Relaxed structures: Fm-3m SrS(100) on F-43m CdSe(100)

2 cells of SrS(100) on 2 of CdSe(100), with [010] along [001]; the film is strained by +1.4% and +1.4% in the plane and −0.3% along its normal. The learned potential PET-MAD placed the film on the substrate, for up to three pairs of terminations. DFT then relaxed up to 6 Å on each side of the interface, with the rest of the substrate held and the rest of the film rigid, and the same atoms of each slab alone.

The interface (16 Cd, 12 S, 16 Se and 12 Sr atoms), relaxed in r2SCAN+rVV10:
56
Lattice="4.3211 4.3211 0 -4.3211 4.3211 0 0 0 53.76" pbc="T T F"
Cd 4.313 4.314 7.067
Se -1.885 4.318 7.185
Se 1.869 4.32 7.185
Cd 2.156 2.158 8.741
Cd 2.156 6.48 8.745
Se -0.004 2.148 10.292
Se -0.006 6.495 10.292
Cd 0 0 11.809
Cd 0 4.321 11.809
Se -2.16 4.321 13.337
Se 2.16 4.321 13.337
Cd -2.161 2.161 14.864
Cd 2.161 2.161 14.864
Se 0 2.161 16.392
Se 0 6.482 16.392
Cd 0 0 17.92
Cd 0 4.321 17.92
Se -2.16 4.321 19.448
Se 2.16 4.321 19.448
Cd -2.161 2.161 20.975
Cd 2.161 2.161 20.975
Se 0 2.161 22.503
Se 0 6.482 22.503
Cd 0 0 24.031
Cd 0 4.321 24.031
Se 2.152 4.322 25.519
Se -2.151 4.32 25.576
Cd 2.101 2.213 27.076
Cd 2.101 6.429 27.08
Se -0.026 1.92 28.612
Se -0.028 6.732 28.61
Cd -0.537 4.326 29.266
Sr 0.541 2.087 31.74
S -1.566 4.329 31.664
Sr 0.541 6.57 31.74
S 2.604 4.329 31.797
S 0.539 2.145 34.719
Sr -1.595 4.33 34.74
Sr 2.678 4.331 34.717
S 0.539 6.517 34.719
Sr 0.539 2.171 37.718
S -1.621 4.332 37.718
S 2.7 4.332 37.718
Sr 0.539 6.492 37.718
S 0.539 2.171 40.722
Sr -1.621 4.332 40.722
Sr 2.7 4.332 40.722
S 0.539 6.492 40.722
Sr 0.545 2.175 43.73
S -1.619 4.335 43.716
S 2.702 4.335 43.716
Sr 0.545 6.496 43.73
S 0.542 2.174 46.702
Sr -1.618 4.334 46.655
Sr 2.703 4.334 46.655
S 0.542 6.495 46.702

The strained slab of Fm-3m SrS(100) alone (12 S and 12 Sr atoms), relaxed in r2SCAN+rVV10:
24
Lattice="4.3211 4.3211 0 -4.3211 4.3211 0 0 0 28" pbc="T T F"
S -1.619 4.339 6.515
S 2.704 4.339 6.518
Sr 0.544 2.176 6.564
Sr 0.543 6.499 6.563
S 0.54 2.177 9.506
Sr -1.619 4.337 9.489
Sr 2.7 4.338 9.49
S 0.54 6.5 9.506
Sr 0.54 2.176 12.501
S -1.621 4.336 12.501
S 2.7 4.336 12.501
Sr 0.54 6.497 12.501
S 0.54 2.176 15.505
Sr -1.621 4.336 15.505
Sr 2.7 4.336 15.505
S 0.54 6.497 15.505
Sr 0.545 2.18 18.514
S -1.618 4.34 18.5
S 2.703 4.34 18.5
Sr 0.545 6.501 18.514
Sr -1.617 4.338 21.439
Sr 2.704 4.338 21.439
S 0.543 2.179 21.485
S 0.543 6.5 21.485

The interface (16 Cd, 12 S, 16 Se and 12 Sr atoms), relaxed in r2SCAN+rVV10:
56
Lattice="4.3211 4.3211 0 -4.3211 4.3211 0 0 0 56" pbc="T T F"
Se 2.143 4.314 6.722
Cd 2.156 2.676 8.607
Cd 2.163 5.965 8.596
Se -0.008 2.163 10.059
Se -0.001 6.483 10.053
Cd -4.298 4.322 11.6
Cd -0.021 4.327 11.602
Se -2.16 4.321 13.121
Se 2.16 4.321 13.121
Cd -2.161 2.161 14.648
Cd 2.161 2.161 14.648
Se 0 2.161 16.176
Se 0 6.482 16.176
Cd 0 0 17.704
Cd 0 4.321 17.704
Se -2.16 4.321 19.232
Se 2.16 4.321 19.232
Cd -2.161 2.161 20.759
Cd 2.161 2.161 20.759
Se 0 2.161 22.287
Se 0 6.482 22.287
Cd 0 0 23.815
Cd 0 4.321 23.815
Se -2.16 4.321 25.343
Se 2.16 4.321 25.343
Cd 2.163 2.175 26.864
Cd 2.162 6.467 26.865
Se 0.003 2.157 28.408
Se 0.001 6.484 28.409
Cd -3.858 4.322 29.884
Cd -0.449 4.322 29.876
Se -2.149 4.298 31.721
S 0.076 4.284 34.302
S 4.265 4.284 34.302
Sr -2.15 6.422 34.312
Sr 2.171 6.468 34.312
Sr 0.022 4.283 37.275
S -2.15 6.428 37.276
S 2.171 6.458 37.275
Sr 0 8.604 37.275
S 0.011 4.281 40.273
Sr -2.149 6.442 40.273
Sr 2.172 6.442 40.273
S 0.011 8.602 40.273
Sr 0.011 4.281 43.277
S -2.149 6.442 43.277
S 2.172 6.442 43.277
Sr 0.011 8.602 43.277
S 0.013 4.285 46.272
Sr -2.144 6.446 46.286
Sr 2.177 6.446 46.286
S 0.014 8.606 46.272
Sr 0.014 4.283 49.211
Sr 0.014 8.604 49.211
S -2.147 6.444 49.257
S 2.175 6.444 49.257
